Relaxed structures from a DFT study of ZnEt2 adsorbed on a free monolayer of MoS2

They can include metastable forms and reference structures, such as a clean host or a free molecule. Learned potentials proposed many of the starting structures, and made any amorphous part.

A slab (C4H10Mo16S32Zn), relaxed in r2SCAN+rVV10 with the first atom held:
63
Lattice="12.6927 0 0 -6.3464 10.9922 0 0 0 27" pbc="T T F"
S 1.587 0.916 5
S 4.757 0.916 5.002
S 7.93 0.914 5.002
S 11.104 0.914 5
S -0.001 3.666 5
S 3.171 3.663 5.005
S 6.343 3.665 5.003
S 9.515 3.664 5
S -1.588 6.414 5.001
S 1.586 6.412 5.006
S 4.756 6.411 5.005
S 7.931 6.411 5.002
S -3.173 9.159 5
S 0 9.159 5.004
S 3.172 9.159 5.006
S 6.342 9.158 5.001
Mo -0.002 1.833 6.552
Mo 3.171 1.831 6.56
Mo 6.344 1.832 6.556
Mo 9.517 1.832 6.555
Mo -1.59 4.58 6.554
Mo 1.585 4.579 6.56
Mo 4.757 4.579 6.56
Mo 7.93 4.579 6.558
Mo -3.175 7.328 6.557
Mo -0.001 7.327 6.56
Mo 3.172 7.328 6.562
Mo 6.344 7.326 6.557
Mo -4.761 10.074 6.552
Mo -1.588 10.076 6.558
Mo 1.586 10.076 6.56
Mo 4.759 10.076 6.56
S 1.579 0.91 8.108
S 4.76 0.915 8.113
S 7.93 0.917 8.112
S 11.108 0.922 8.108
S -0.007 3.664 8.109
S 3.171 3.662 8.118
S 6.344 3.663 8.114
S 9.518 3.663 8.113
S -1.59 6.41 8.112
S 1.584 6.411 8.117
S 4.759 6.411 8.116
S 7.931 6.411 8.113
S -3.176 9.161 8.112
S -0.002 9.16 8.115
S 3.172 9.162 8.118
S 6.349 9.158 8.111
H 1.366 2.896 10.505
H 4.953 10.003 10.5
H 3.052 0.969 10.644
H 9.649 0.975 10.657
Zn -0.003 0.946 11.304
C 1.432 2.244 11.383
C 4.898 10.652 11.381
C 9.852 0.29 11.485
C 2.835 1.637 11.482
H 3.615 2.405 11.485
H 2.711 10.528 11.473
H 1.247 2.897 12.245
H 5.074 9.993 12.24
H 9.735 0.865 12.407
H 2.959 1.049 12.394

A slab (C4H10Mo16S32Zn), relaxed in r2SCAN+rVV10 with the first atom held:
63
Lattice="12.6927 0 0 -6.3464 10.9922 0 0 0 27" pbc="T T F"
S 1.587 0.916 5
S 4.762 0.914 4.999
S 7.936 0.914 4.999
S 11.111 0.915 5
S 0.002 3.662 5.006
S 3.173 3.662 4.997
S 6.348 3.66 4.995
S 9.524 3.662 4.997
S -1.584 6.409 5
S 1.589 6.409 5
S 4.762 6.411 4.996
S 7.936 6.411 4.996
S -3.17 9.158 4.998
S 0.002 9.159 5
S 3.175 9.158 4.998
S 6.349 9.157 4.996
Mo 4.763 4.578 6.549
Mo 7.934 4.578 6.549
Mo 0.002 1.83 6.559
Mo 3.175 1.83 6.554
Mo 6.349 1.83 6.554
Mo 9.522 1.829 6.554
Mo -1.586 4.579 6.558
Mo 1.59 4.578 6.558
Mo -3.171 7.326 6.553
Mo 0.002 7.327 6.554
Mo 3.176 7.326 6.554
Mo 6.349 7.325 6.552
Mo -4.758 10.073 6.552
Mo -1.585 10.074 6.555
Mo 1.589 10.074 6.555
Mo 4.763 10.072 6.552
S 1.589 0.909 8.109
S 4.762 0.915 8.111
S 7.936 0.915 8.111
S 11.108 0.909 8.109
S 0.002 3.664 8.119
S 3.182 3.662 8.104
S 6.349 3.663 8.108
S 9.515 3.662 8.104
S -1.585 6.413 8.11
S 1.589 6.413 8.11
S 4.763 6.408 8.108
S 7.935 6.408 8.108
S -3.172 9.158 8.109
S 0.002 9.159 8.11
S 3.177 9.158 8.109
S 6.349 9.156 8.108
H 2.359 2.334 10.541
H 10.353 2.354 10.535
H -2.155 4.914 10.673
H 2.207 4.895 10.696
Zn 0.01 2.804 11.324
C 1.942 2.842 11.417
C 10.771 2.863 11.41
C 2.516 4.259 11.531
H 3.611 4.261 11.543
H 9.119 4.304 11.511
C 10.214 4.288 11.509
H 2.256 2.241 12.278
H 10.444 2.273 12.274
H -2.148 4.788 12.423
H 2.183 4.757 12.445

A slab (C4H10Mo16S32Zn), relaxed in r2SCAN+rVV10 with the first atom held:
63
Lattice="12.6927 0 0 -6.3464 10.9922 0 0 0 27" pbc="T T F"
S 1.587 0.916 5
S 4.761 0.914 5.007
S 7.934 0.916 5.001
S 11.106 0.916 5.001
S 0.001 3.666 5.001
S 3.173 3.663 5.001
S 6.348 3.663 4.999
S 9.522 3.664 5
S -1.585 6.412 5.002
S 1.588 6.412 5.002
S 4.762 6.413 5.001
S 7.935 6.414 5.001
S -3.169 9.162 5.004
S -0.001 9.16 5.003
S 3.176 9.159 5.001
S 6.349 9.16 5.003
Mo 0 1.833 6.555
Mo 3.173 1.833 6.558
Mo 6.349 1.832 6.558
Mo 9.521 1.832 6.556
Mo -1.586 4.58 6.557
Mo 1.588 4.58 6.558
Mo 4.761 4.58 6.554
Mo 7.935 4.581 6.554
Mo -3.171 7.328 6.557
Mo 0.002 7.327 6.557
Mo 3.175 7.328 6.557
Mo 6.349 7.328 6.558
Mo -4.758 10.077 6.558
Mo -1.584 10.076 6.564
Mo 1.59 10.075 6.554
Mo 4.762 10.076 6.557
S 1.584 0.919 8.109
S 4.762 0.92 8.119
S 7.936 0.912 8.111
S 11.107 0.917 8.112
S 0 3.664 8.112
S 3.176 3.665 8.114
S 6.348 3.668 8.104
S 9.52 3.664 8.112
S -1.585 6.412 8.114
S 1.589 6.412 8.113
S 4.762 6.41 8.113
S 7.935 6.411 8.113
S -3.174 9.157 8.114
S 0.008 9.158 8.112
S 3.176 9.16 8.112
S 6.349 9.161 8.114
H 7.321 2.539 10.526
H -1.497 9.599 10.522
H 2.743 0.067 10.618
H 5.173 3.917 10.854
Zn 5.659 0.839 11.334
C 6.709 2.462 11.432
H -3.824 9.522 11.441
C -1.742 10.211 11.398
C -3.253 10.456 11.46
C 5.913 3.755 11.643
H 6.564 4.636 11.655
H 7.426 2.332 12.252
H -1.421 9.621 12.264
H 2.808 -0.001 12.369
H 5.37 3.745 12.591
